Relaxed surfaces of CsLaCaNi6P6 (P4/nmm)

Miller indices refer to the conventional cell with roughly a = 3.9 Å, c = 34.0 Å. A slab's termination, or an adsorbate's site, needn't be the most stable one. Unless it was free, the lattice is the bulk crystal's, which may come from another functional.

A (001) slab (4 Ca, 4 Cs, 4 La, 24 Ni and 24 P atoms), relaxed in r2SCAN with the first 46 atoms held:
60
Lattice="5.4851 0 0 0 5.4851 0 0 0 50.4608" pbc="T T F"
P 1.371 0 12.771
P 4.114 2.743 12.771
La 4.114 0 14.401
La 1.371 2.743 14.401
P 1.371 0 15.908
P 4.114 2.743 15.908
Ni 0 1.371 17.068
Ni 2.743 1.371 17.068
Ni 0 4.114 17.068
Ni 2.743 4.114 17.068
P 4.114 0 18.208
P 1.371 2.743 18.208
Ca 1.371 0 19.385
Ca 4.114 2.743 19.385
P 4.114 0 20.568
P 1.371 2.743 20.568
Ni 0 1.371 21.729
Ni 2.743 1.371 21.729
Ni 0 4.114 21.729
Ni 2.743 4.114 21.729
P 1.371 0 22.889
P 4.114 2.743 22.889
Ca 4.114 0 24.072
Ca 1.371 2.743 24.072
P 1.371 0 25.25
P 4.114 2.743 25.25
Ni 0 1.371 26.389
Ni 2.743 1.371 26.389
Ni 0 4.114 26.389
Ni 2.743 4.114 26.389
P 4.114 0 27.549
P 1.371 2.743 27.549
La 1.371 0 29.056
La 4.114 2.743 29.056
P 4.114 0 30.687
P 1.371 2.743 30.687
Ni 0 1.371 31.795
Ni 2.743 1.371 31.795
Ni 0 4.114 31.795
Ni 2.743 4.114 31.795
P 1.371 0 32.883
P 4.114 2.743 32.883
Cs 4.114 0 35.267
Cs 1.371 2.743 35.267
P 1.371 0 37.717
P 4.114 2.743 37.717
Cs 1.371 0 8.462
P 4.114 0 10.571
P 1.371 2.743 10.571
Ni 2.744 1.373 11.663
Ni 5.484 1.373 11.663
Ni 2.744 4.113 11.663
Ni 5.484 4.113 11.663
Ni 0.002 1.369 38.766
Ni 2.741 1.369 38.766
Ni 0.002 4.116 38.766
Ni 2.741 4.116 38.766
P 4.114 0 39.823
P 1.371 2.743 39.823
Cs 4.114 2.743 41.944

A (001) slab (2 Ca, 2 Cs, 2 La, 12 Ni and 12 P atoms), relaxed in r2SCAN with the first 22 atoms held:
30
Lattice="3.8785 0 0 0 3.8785 0 0 0 48.0109" pbc="T T F"
Cs 0.97 0.97 12.744
P 2.909 2.909 15.128
Ni 2.909 0.97 16.216
Ni 0.97 2.909 16.216
P 0.97 0.97 17.324
La 2.909 2.909 18.954
P 0.97 0.97 20.462
Ni 2.909 0.97 21.622
Ni 0.97 2.909 21.622
P 2.909 2.909 22.761
Ca 0.97 0.97 23.939
P 2.909 2.909 25.122
Ni 2.909 0.97 26.282
Ni 0.97 2.909 26.282
P 0.97 0.97 27.443
Ca 2.909 2.909 28.626
P 0.97 0.97 29.803
Ni 2.909 0.97 30.943
Ni 0.97 2.909 30.943
P 2.909 2.909 32.103
La 0.97 0.97 33.61
P 2.909 2.909 35.24
P 0.97 0.97 8.211
Ni 2.909 0.97 9.241
Ni 0.97 2.909 9.241
P 2.909 2.909 10.306
Ni 2.909 0.97 36.345
Ni 0.97 2.909 36.345
P 0.97 0.97 37.463
Cs 2.909 2.909 39.518
